Relaxed structures from a DFT study of a Si dangling bond (backed by two C and one N) near the interface of nitrided SiO2 on 4H-SiC(11-20)

They can include metastable forms and reference structures, such as a clean host or a free molecule. Learned potentials proposed many of the starting structures, and made any amorphous part.

A reaction's end (C68H5N12O61Si107, net moment 1 μB), relaxed in r2SCAN:
253
Lattice="10.6618 0 0 0 10.0772 0 0.2082 1.0451 27.3764" pbc="T T T"
Si 2.638 0.17 0.597
C 2.727 2.13 0.557
Si 0.951 2.879 0.632
Si 8.019 0.399 0.726
Si 9.954 5.385 0.68
Si 6.2 7.814 0.709
C 6.306 9.687 0.7
Si 6.27 2.851 0.778
N 0.879 4.642 0.849
Si 4.591 5.284 0.772
Si 0.938 7.841 0.769
N 1.008 9.604 0.848
N 7.856 2.15 0.906
N 6.215 4.604 0.893
N 4.626 7.036 0.903
N 10.013 7.135 0.897
C 0.045 2.126 2.129
C 8.938 4.666 2.122
C 7.208 7.169 2.148
C 3.622 9.657 2.125
Si 0.079 0.237 2.169
Si 5.379 0.261 2.198
C 5.351 2.144 2.241
Si 3.586 2.743 2.198
Si 8.915 2.775 2.173
C 3.586 4.64 2.215
Si 1.823 5.271 2.2
Si 7.168 5.282 2.194
C 1.878 7.152 2.217
Si 3.649 7.751 2.205
Si 8.983 7.797 2.179
C 8.966 9.699 2.155
Si 2.724 0.216 3.708
Si 8.074 0.246 3.733
C 2.699 2.116 3.724
C 8.069 2.148 3.748
Si 0.923 2.75 3.719
C 0.939 4.642 3.745
Si 9.826 5.28 3.724
C 9.834 7.181 3.747
Si 6.302 7.796 3.73
C 0.943 9.684 3.737
C 6.291 9.688 3.726
Si 6.276 2.764 3.761
C 6.289 4.658 3.756
Si 4.499 5.272 3.758
C 4.521 7.173 3.762
Si 0.962 7.791 3.752
Si 0.066 0.236 5.28
Si 5.4 0.236 5.271
C 0.056 2.13 5.272
C 5.387 2.132 5.287
Si 3.606 2.748 5.273
Si 8.944 2.758 5.288
C 3.609 4.638 5.287
C 8.944 4.648 5.272
Si 1.832 5.27 5.282
Si 7.169 5.28 5.288
C 1.847 7.167 5.284
C 7.18 7.174 5.273
Si 3.625 7.794 5.288
Si 8.955 7.797 5.283
C 3.619 9.683 5.262
C 8.95 9.686 5.275
C 2.724 2.13 6.818
C 8.055 2.134 6.829
Si 0.947 2.753 6.814
Si 6.277 2.757 6.824
C 0.948 4.642 6.821
C 6.28 4.646 6.825
Si 4.503 5.273 6.823
Si 9.836 5.276 6.815
C 4.51 7.17 6.825
C 9.842 7.17 6.818
Si 0.957 7.793 6.819
Si 6.287 7.796 6.811
C 0.954 9.682 6.823
C 6.284 9.684 6.81
Si 2.729 10.313 6.812
Si 8.061 10.316 6.817
C 1.847 7.168 8.35
C 7.178 7.171 8.343
Si 5.396 10.316 8.348
C 5.39 2.133 8.357
C 10.723 2.128 8.355
Si 3.614 2.755 8.363
Si 8.945 2.753 8.369
C 3.614 4.644 8.36
C 8.946 4.642 8.357
Si 1.837 5.273 8.356
Si 7.171 5.277 8.359
Si 3.622 7.794 8.361
Si 8.955 7.793 8.353
C 3.618 9.684 8.356
C 8.952 9.682 8.356
Si 0.066 10.312 8.368
C 2.724 2.13 9.911
C 8.053 2.13 9.914
Si 0.944 2.748 9.897
Si 6.276 2.758 9.896
C 0.947 4.637 9.893
C 6.282 4.647 9.898
Si 4.507 5.276 9.895
Si 9.832 5.268 9.899
C 4.519 7.173 9.899
C 9.848 7.164 9.885
Si 0.965 7.789 9.887
Si 6.295 7.796 9.881
C 0.957 9.678 9.918
C 6.287 9.684 9.878
Si 2.733 10.311 9.905
Si 8.065 10.313 9.898
C 5.402 2.147 11.434
C 10.716 2.122 11.43
C 8.931 4.632 11.447
C 3.628 4.651 11.432
Si 1.842 5.263 11.424
Si 7.159 5.28 11.438
C 1.861 7.17 11.409
C 7.188 7.176 11.409
Si 3.641 7.794 11.444
Si 8.975 7.792 11.421
C 8.949 9.684 11.438
Si 5.41 10.322 11.412
Si 8.935 2.737 11.467
Si 3.611 2.759 11.454
C 3.623 9.691 11.451
Si 10.727 10.302 11.471
C 9.901 7.16 12.95
C 6.303 9.684 12.949
C 2.675 2.136 13.029
Si 0.904 2.718 12.993
Si 6.278 2.771 13.008
C 0.939 4.62 12.969
C 6.274 4.661 13.022
Si 4.49 5.283 12.994
Si 9.851 5.275 12.958
C 4.564 7.165 13.011
Si 1.005 7.782 12.965
Si 6.332 7.791 12.968
Si 2.712 10.328 12.998
Si 8.083 10.287 13.013
C 8.046 2.109 13.062
C 0.959 9.67 13.073
N 5.195 2.114 14.24
N 2.02 7.096 14.233
N 10.602 2.01 14.302
N 3.496 4.618 14.309
N 7.344 7.142 14.259
N 9.027 9.567 14.338
Si 1.886 5.364 14.404
Si 8.953 7.813 14.426
Si 5.345 10.427 14.365
Si 3.625 2.867 14.467
Si 7.246 5.384 14.475
Si 3.596 7.808 14.473
C 3.649 9.671 14.476
Si 9.017 2.759 14.562
C 9.005 4.663 14.553
Si 10.606 10.335 14.557
H 6.805 3.016 15.034
H 3.144 10.029 15.383
O 6.34 10.119 15.584
O 0.927 5.148 15.727
O 9.659 7.113 15.743
O 6.436 5.084 15.842
Si 9.989 5.503 15.912
O 4.19 7.304 15.9
O 8.57 2.136 16.017
O 3.139 2.521 16.003
O 0.446 9.914 16.084
H 9.201 2.24 16.74
O 4.124 4.693 17.126
Si 6.365 10.023 17.166
Si 5.7 5.089 17.257
Si 3.311 3.33 17.418
O 9.549 5.057 17.408
Si 4.585 7.614 17.434
O 5.089 9.136 17.605
O 7.732 9.327 17.604
Si 0.496 10.007 17.716
O 6.351 1.399 17.813
O 5.758 6.582 17.862
O 0.289 1.49 18.099
O 1.866 3.573 18.073
O 6.384 4.005 18.233
O 1.924 9.541 18.318
O 3.322 7.384 18.416
O 4.187 2.536 18.536
O 10.052 9.163 18.563
Si 5.799 2.582 18.727
Si 0.904 2.673 19.012
Si 9.863 5.052 18.992
Si 8.499 9.298 19.016
O 0.423 6.072 19.32
Si 2.708 8.554 19.343
O 10.299 3.566 19.461
O 7.87 8.052 19.826
O 8.599 5.522 19.898
O 8.251 10.621 19.932
O 3.95 9.298 20.057
O 6.294 2.366 20.236
O 1.768 2.135 20.262
O 1.758 7.95 20.51
Si 0.648 6.812 20.749
Si 8.417 6.883 20.782
Si 7.194 1.23 20.961
O 9.886 7.415 21.246
Si 4.556 9.783 21.469
O 6.136 10.168 21.451
Si 2.326 1.827 21.735
O 3.725 1.04 21.816
O 1.034 5.728 21.896
O 7.454 6.63 22.042
O 8.054 1.972 22.121
O 1.162 0.961 22.467
O 4.305 8.595 22.536
O 2.626 3.163 22.608
O 9.686 4.121 22.641
O 7.004 4.222 22.948
Si 8.33 3.284 23.04
Si 0.183 5.163 23.161
Si 6.835 5.799 23.302
O 5.298 6.31 23.56
Si 4.942 7.889 23.839
O 10.176 6.369 23.974
O 6.397 8.537 24.05
Si 1.019 10.839 24.065
Si 2.314 3.391 24.183
O 1.212 4.553 24.239
O 10.132 10.713 24.436
O 1.913 9.588 24.519
O 8.595 2.791 24.568
O 7.687 5.989 24.676
O 1.642 2.061 24.808
O 8.888 8.264 25.048
O 7.559 10.53 25.015
O 3.605 3.737 25.077
Si 9.097 6.664 25.118
O 4.012 8.227 25.133
Si 8.897 1.335 25.193
Si 7.432 8.939 25.195
Si 2.853 9.175 25.767
Si 4.047 3.989 26.61
O 9.539 6.124 26.579
O 6.905 8.399 26.617
O 3.396 10.494 26.609
O 9.175 1.316 26.779
O 5.6 3.471 26.824
H 0.415 3.614 26.775
O 4.117 5.618 26.837
O 1.891 8.368 26.791
H 5.975 11.08 27.186

A reaction's end (C68H5N12O61Si107, net moment 1 μB), relaxed in r2SCAN:
253
Lattice="10.6618 0 0 0 10.0772 0 0.2082 1.0451 27.3764" pbc="T T T"
Si 2.637 0.174 0.599
C 2.726 2.135 0.559
Si 0.951 2.886 0.634
Si 8.017 0.404 0.73
Si 9.954 5.39 0.683
Si 6.199 7.82 0.711
C 6.304 9.693 0.7
Si 6.27 2.858 0.78
N 0.879 4.648 0.849
Si 4.59 5.29 0.775
Si 0.936 7.846 0.772
N 1.006 9.61 0.848
N 7.856 2.155 0.904
N 6.215 4.61 0.893
N 4.624 7.043 0.903
N 10.01 7.141 0.896
C 0.044 2.133 2.129
C 8.936 4.672 2.121
C 3.62 9.664 2.126
Si 0.077 0.244 2.17
Si 5.378 0.268 2.2
C 5.35 2.151 2.242
Si 3.585 2.75 2.201
Si 8.914 2.782 2.174
C 3.585 4.647 2.216
Si 1.822 5.278 2.201
Si 7.166 5.289 2.196
C 1.876 7.159 2.217
C 7.206 7.176 2.15
Si 3.647 7.758 2.207
Si 8.981 7.804 2.18
C 8.964 9.705 2.157
Si 2.722 0.224 3.711
Si 8.072 0.254 3.735
C 2.697 2.123 3.724
C 8.067 2.157 3.747
Si 0.921 2.758 3.72
C 0.937 4.651 3.745
Si 9.824 5.288 3.725
C 9.832 7.19 3.747
Si 6.3 7.804 3.732
C 0.941 9.692 3.738
C 6.288 9.697 3.727
Si 6.274 2.773 3.761
C 6.287 4.666 3.756
Si 4.497 5.28 3.76
C 4.519 7.181 3.763
Si 0.959 7.799 3.753
Si 0.063 0.246 5.282
Si 5.397 0.246 5.273
C 0.053 2.139 5.272
C 5.384 2.141 5.287
Si 3.603 2.757 5.274
Si 8.941 2.768 5.287
C 3.607 4.647 5.287
C 8.941 4.657 5.27
Si 1.829 5.279 5.284
Si 7.167 5.289 5.289
C 1.844 7.176 5.285
C 7.178 7.184 5.274
Si 3.622 7.803 5.289
Si 8.952 7.806 5.285
C 3.617 9.692 5.263
C 8.948 9.695 5.276
C 2.72 2.14 6.819
C 8.052 2.145 6.825
Si 0.942 2.764 6.815
Si 6.275 2.768 6.823
C 0.944 4.652 6.82
C 6.277 4.657 6.824
Si 4.499 5.283 6.824
Si 9.833 5.286 6.814
C 4.507 7.18 6.826
C 9.838 7.181 6.819
Si 0.953 7.803 6.819
Si 6.283 7.806 6.813
C 0.951 9.692 6.824
C 6.28 9.694 6.813
Si 2.726 10.324 6.814
Si 8.058 10.328 6.818
C 1.844 7.177 8.348
C 7.174 7.183 8.347
C 5.386 2.144 8.354
C 10.718 2.14 8.353
Si 3.61 2.766 8.364
Si 8.94 2.765 8.369
C 3.609 4.655 8.359
C 8.942 4.654 8.352
Si 1.832 5.283 8.357
Si 7.169 5.289 8.359
Si 3.618 7.805 8.361
Si 8.951 7.806 8.354
C 3.615 9.695 8.359
C 8.948 9.695 8.357
Si 5.392 10.329 8.351
Si 10.724 10.324 8.369
C 2.717 2.142 9.908
C 8.055 2.148 9.913
Si 0.937 2.757 9.898
Si 6.277 2.77 9.89
C 0.941 4.649 9.895
C 6.274 4.659 9.894
Si 4.502 5.286 9.893
Si 9.824 5.285 9.893
C 4.514 7.185 9.9
C 9.845 7.179 9.883
Si 0.96 7.8 9.883
Si 6.29 7.81 9.884
C 0.953 9.685 9.916
C 6.284 9.698 9.885
Si 2.726 10.324 9.907
Si 8.063 10.334 9.898
C 10.718 2.118 11.422
C 5.381 2.157 11.42
C 3.623 4.663 11.431
C 8.919 4.662 11.429
Si 1.841 5.28 11.425
Si 7.155 5.298 11.427
C 1.853 7.185 11.406
C 7.179 7.194 11.417
Si 3.631 7.808 11.44
Si 8.972 7.799 11.423
C 8.949 9.691 11.437
Si 5.401 10.333 11.415
Si 3.587 2.771 11.455
Si 8.952 2.774 11.484
C 3.615 9.705 11.459
Si 10.728 10.312 11.469
C 7.992 2.107 13.018
C 2.654 2.155 13.038
Si 0.846 2.751 13
Si 6.246 2.783 12.966
C 0.956 4.653 12.972
C 6.269 4.673 13.014
Si 9.851 5.246 12.952
Si 4.479 5.295 12.991
C 4.552 7.178 13.006
C 9.888 7.167 12.954
Si 0.992 7.79 12.962
Si 6.316 7.804 12.971
C 6.296 9.696 12.966
Si 2.709 10.35 13.01
Si 8.077 10.294 12.992
C 0.959 9.674 13.081
N 2.011 7.123 14.237
N 5.223 2.164 14.257
Si 9.133 2.883 14.253
N 3.496 4.637 14.319
N 7.312 7.155 14.287
N 10.612 1.973 14.367
Si 1.886 5.388 14.402
Si 8.939 7.82 14.426
N 9.005 9.588 14.354
Si 5.354 10.48 14.371
Si 3.629 2.884 14.458
Si 7.233 5.399 14.463
Si 3.588 7.822 14.464
C 3.67 9.691 14.5
C 8.98 4.718 14.573
Si 10.611 10.308 14.574
H 3.149 10.044 15.4
O 6.398 10.268 15.618
H 7.666 1.541 15.744
O 0.918 5.176 15.728
O 6.462 4.903 15.813
O 9.648 7.142 15.755
O 8.329 2.262 15.869
Si 9.982 5.534 15.914
O 4.173 7.264 15.88
O 3.146 2.519 15.999
O 0.44 9.855 16.098
H 7.926 2.941 16.435
O 4.134 4.677 17.146
Si 5.716 5.033 17.222
Si 6.347 9.987 17.194
Si 3.302 3.317 17.414
O 9.523 5.059 17.402
Si 4.594 7.549 17.404
O 5.073 9.089 17.547
O 7.725 9.306 17.615
Si 0.515 9.957 17.724
O 5.813 6.544 17.774
O 6.356 1.362 17.863
O 0.361 1.432 18.127
O 1.863 3.57 18.072
O 6.407 3.943 18.202
O 1.938 9.438 18.3
O 3.382 7.31 18.439
O 4.177 2.515 18.538
O 10.05 9.139 18.577
Si 5.778 2.555 18.76
Si 0.909 2.655 19.009
Si 9.858 5.029 18.984
Si 8.503 9.281 19.03
O 0.426 6.039 19.315
Si 2.737 8.487 19.342
O 10.283 3.534 19.431
O 7.868 8.034 19.834
O 8.599 5.502 19.898
O 8.24 10.607 19.936
O 3.972 9.258 20.045
O 1.775 2.166 20.278
O 6.281 2.357 20.263
O 1.788 7.892 20.512
Si 0.655 6.774 20.746
Si 8.424 6.862 20.785
Si 7.191 1.213 20.976
O 9.897 7.394 21.235
Si 4.553 9.758 21.466
O 6.133 10.147 21.453
Si 2.332 1.825 21.742
O 3.72 1.017 21.789
O 1.031 5.691 21.894
O 7.462 6.613 22.046
O 8.05 1.955 22.131
O 1.165 0.962 22.472
O 4.299 8.578 22.539
O 2.655 3.147 22.624
O 9.678 4.105 22.639
Si 8.324 3.272 23.048
O 6.998 4.209 22.951
Si 0.178 5.141 23.164
Si 6.835 5.787 23.308
O 5.3 6.301 23.562
Si 4.94 7.88 23.846
O 10.174 6.354 23.969
O 6.395 8.53 24.05
Si 1.024 10.834 24.072
Si 2.322 3.382 24.193
O 1.207 4.532 24.239
O 10.137 10.711 24.44
O 1.919 9.581 24.517
O 8.593 2.785 24.575
O 7.688 5.976 24.679
O 1.651 2.051 24.818
O 8.886 8.255 25.038
O 7.562 10.523 25.008
O 3.607 3.743 25.084
Si 9.098 6.656 25.118
O 4.013 8.222 25.138
Si 8.899 1.328 25.198
Si 7.433 8.934 25.195
Si 2.854 9.173 25.772
Si 4.048 3.995 26.618
O 9.543 6.125 26.578
O 6.908 8.401 26.619
O 3.396 10.494 26.611
O 9.173 1.311 26.782
O 5.601 3.478 26.825
H 0.416 3.621 26.775
O 4.116 5.624 26.839
O 1.887 8.37 26.792
H 5.974 11.087 27.186

A reaction's end (C68H5N12O61Si107, net moment 1 μB), relaxed in r2SCAN:
253
Lattice="10.6618 0 0 0 10.0772 0 0.2082 1.0451 27.3764" pbc="T T T"
Si 2.636 0.174 0.595
C 2.725 2.135 0.559
Si 0.95 2.886 0.632
Si 8.017 0.405 0.724
Si 9.952 5.391 0.679
Si 6.199 7.821 0.708
C 6.304 9.694 0.699
Si 6.269 2.859 0.779
N 0.878 4.649 0.85
Si 4.589 5.291 0.774
Si 0.936 7.847 0.768
N 1.006 9.61 0.848
N 7.855 2.156 0.906
N 6.213 4.611 0.895
N 4.624 7.043 0.904
N 10.01 7.141 0.896
C 0.043 2.133 2.129
C 8.935 4.673 2.122
C 7.205 7.177 2.15
C 3.619 9.665 2.125
Si 0.076 0.244 2.167
Si 5.377 0.269 2.196
C 5.349 2.152 2.242
Si 3.584 2.75 2.199
Si 8.913 2.783 2.172
C 3.584 4.647 2.217
Si 1.821 5.278 2.2
Si 7.166 5.29 2.194
C 1.875 7.159 2.217
Si 3.646 7.758 2.205
Si 8.98 7.805 2.178
C 8.963 9.706 2.155
Si 2.72 0.225 3.708
Si 8.07 0.254 3.732
C 2.695 2.124 3.724
C 8.065 2.157 3.747
Si 0.92 2.758 3.719
C 0.936 4.651 3.745
Si 9.823 5.289 3.723
C 9.831 7.19 3.747
Si 6.299 7.805 3.73
C 0.939 9.693 3.737
C 6.287 9.697 3.726
Si 6.272 2.773 3.76
C 6.286 4.667 3.756
Si 4.495 5.28 3.758
C 4.518 7.181 3.763
Si 0.958 7.8 3.751
Si 0.062 0.246 5.28
Si 5.395 0.245 5.269
C 0.051 2.14 5.272
C 5.383 2.141 5.286
Si 3.601 2.757 5.272
Si 8.94 2.768 5.286
C 3.605 4.647 5.287
C 8.94 4.658 5.271
Si 1.828 5.279 5.282
Si 7.165 5.29 5.287
C 1.842 7.177 5.285
C 7.176 7.184 5.273
Si 3.621 7.803 5.287
Si 8.951 7.807 5.282
C 3.615 9.692 5.262
C 8.946 9.695 5.275
C 2.718 2.139 6.817
C 8.049 2.144 6.826
Si 0.941 2.763 6.813
Si 6.272 2.768 6.821
C 0.943 4.652 6.82
C 6.275 4.657 6.824
Si 4.498 5.283 6.823
Si 9.831 5.287 6.813
C 4.505 7.18 6.826
C 9.837 7.181 6.818
Si 0.952 7.803 6.818
Si 6.281 7.806 6.81
C 0.948 9.692 6.824
C 6.279 9.694 6.811
Si 2.724 10.323 6.811
Si 8.056 10.327 6.816
C 7.173 7.182 8.344
Si 5.389 10.327 8.347
C 5.382 2.144 8.353
C 10.716 2.14 8.355
Si 3.606 2.765 8.361
Si 8.939 2.765 8.365
C 3.608 4.654 8.359
C 8.941 4.654 8.354
Si 1.832 5.284 8.356
Si 7.166 5.289 8.357
C 1.841 7.179 8.351
Si 3.616 7.805 8.361
Si 8.949 7.805 8.352
C 3.612 9.695 8.357
C 8.946 9.694 8.356
Si 10.722 10.323 8.368
C 2.714 2.141 9.908
C 8.045 2.143 9.909
Si 0.934 2.76 9.898
Si 6.269 2.77 9.886
C 0.941 4.649 9.893
C 6.276 4.658 9.896
Si 4.501 5.288 9.893
Si 9.826 5.282 9.895
C 4.513 7.184 9.9
C 9.842 7.178 9.885
Si 0.958 7.801 9.887
Si 6.289 7.807 9.881
C 0.949 9.691 9.919
C 6.281 9.695 9.88
Si 2.725 10.322 9.905
Si 8.059 10.325 9.897
C 10.706 2.135 11.434
C 5.385 2.154 11.42
Si 3.595 2.771 11.45
C 8.927 4.647 11.441
C 3.622 4.662 11.431
Si 1.836 5.274 11.424
Si 7.154 5.293 11.434
C 1.853 7.181 11.41
C 7.181 7.189 11.41
Si 3.634 7.805 11.445
Si 8.968 7.807 11.42
C 8.941 9.7 11.44
Si 5.402 10.329 11.413
Si 8.923 2.754 11.461
C 3.615 9.702 11.453
Si 10.72 10.315 11.473
Si 9.849 5.292 12.95
C 9.894 7.177 12.948
C 2.665 2.147 13.028
Si 0.891 2.727 13
Si 6.261 2.78 12.969
C 0.934 4.631 12.969
C 6.269 4.668 13.02
Si 4.484 5.295 12.993
C 4.557 7.177 13.012
Si 0.998 7.796 12.967
Si 6.324 7.804 12.969
C 6.297 9.699 12.956
Si 2.705 10.338 13.002
Si 8.076 10.307 13.015
C 8.027 2.137 13.052
C 0.951 9.684 13.076
N 5.21 2.139 14.235
N 2.014 7.109 14.233
N 10.577 2.015 14.312
N 3.492 4.63 14.307
N 7.332 7.153 14.264
N 9.015 9.581 14.341
Si 1.88 5.375 14.406
Si 8.946 7.825 14.428
Si 5.343 10.443 14.373
Si 9.014 2.784 14.541
Si 3.622 2.879 14.459
C 9.005 4.679 14.535
Si 7.254 5.398 14.46
Si 3.59 7.817 14.48
C 3.647 9.684 14.482
Si 10.597 10.34 14.568
H 3.138 10.039 15.388
O 6.324 10.148 15.61
O 0.92 5.156 15.726
O 9.653 7.119 15.738
O 6.499 4.991 15.829
Si 9.981 5.507 15.914
O 4.181 7.3 15.903
O 8.525 2.208 15.982
O 3.117 2.521 15.981
H 5.758 2.732 16.031
O 0.45 9.902 16.078
H 7.672 2.469 16.348
O 4.155 4.674 17.124
Si 5.74 5.032 17.238
Si 6.385 9.976 17.186
Si 3.334 3.311 17.403
O 9.534 5.077 17.407
Si 4.616 7.564 17.437
O 5.113 9.09 17.621
O 7.757 9.273 17.59
Si 0.527 9.976 17.713
O 5.816 6.541 17.802
O 6.429 1.339 17.879
O 0.403 1.444 18.129
O 1.906 3.58 18.079
O 6.416 3.969 18.251
O 1.948 9.428 18.266
O 4.214 2.482 18.497
O 3.393 7.315 18.461
O 10.071 9.15 18.565
Si 5.816 2.544 18.737
Si 0.945 2.666 19.01
Si 9.87 5.027 18.986
Si 8.518 9.272 19.011
O 0.43 6.049 19.316
Si 2.732 8.499 19.34
O 10.321 3.542 19.437
O 7.889 8.021 19.817
O 8.614 5.488 19.91
O 8.252 10.586 19.936
O 3.943 9.293 20.057
O 1.812 2.165 20.277
O 6.284 2.338 20.256
O 1.778 7.911 20.511
Si 0.657 6.782 20.747
Si 8.431 6.857 20.781
Si 7.197 1.199 20.965
O 9.899 7.391 21.247
Si 4.556 9.764 21.471
O 6.14 10.135 21.454
Si 2.349 1.829 21.746
O 3.738 1.025 21.833
O 1.04 5.699 21.896
O 7.461 6.615 22.042
O 8.056 1.948 22.122
O 1.172 0.971 22.47
O 4.301 8.572 22.535
O 2.656 3.158 22.626
O 9.685 4.103 22.637
O 7.004 4.207 22.944
Si 8.329 3.266 23.035
Si 0.182 5.143 23.159
Si 6.838 5.783 23.299
O 5.302 6.297 23.562
Si 4.941 7.875 23.84
O 10.176 6.352 23.97
O 6.395 8.527 24.053
Si 1.027 10.838 24.067
Si 2.321 3.385 24.192
O 1.205 4.535 24.243
O 10.141 10.709 24.441
O 1.92 9.583 24.516
O 8.594 2.782 24.566
O 7.688 5.974 24.675
O 1.654 2.053 24.82
O 8.888 8.252 25.042
O 7.565 10.52 25.012
O 3.606 3.745 25.086
Si 9.097 6.652 25.113
O 4.014 8.219 25.137
Si 8.901 1.328 25.192
Si 7.434 8.93 25.193
Si 2.856 9.172 25.767
Si 4.047 3.997 26.616
O 9.539 6.122 26.579
O 6.909 8.399 26.62
O 3.397 10.492 26.612
O 9.174 1.317 26.779
O 5.6 3.478 26.826
H 0.414 3.62 26.775
O 4.115 5.625 26.841
O 1.889 8.371 26.791
H 5.974 11.086 27.184
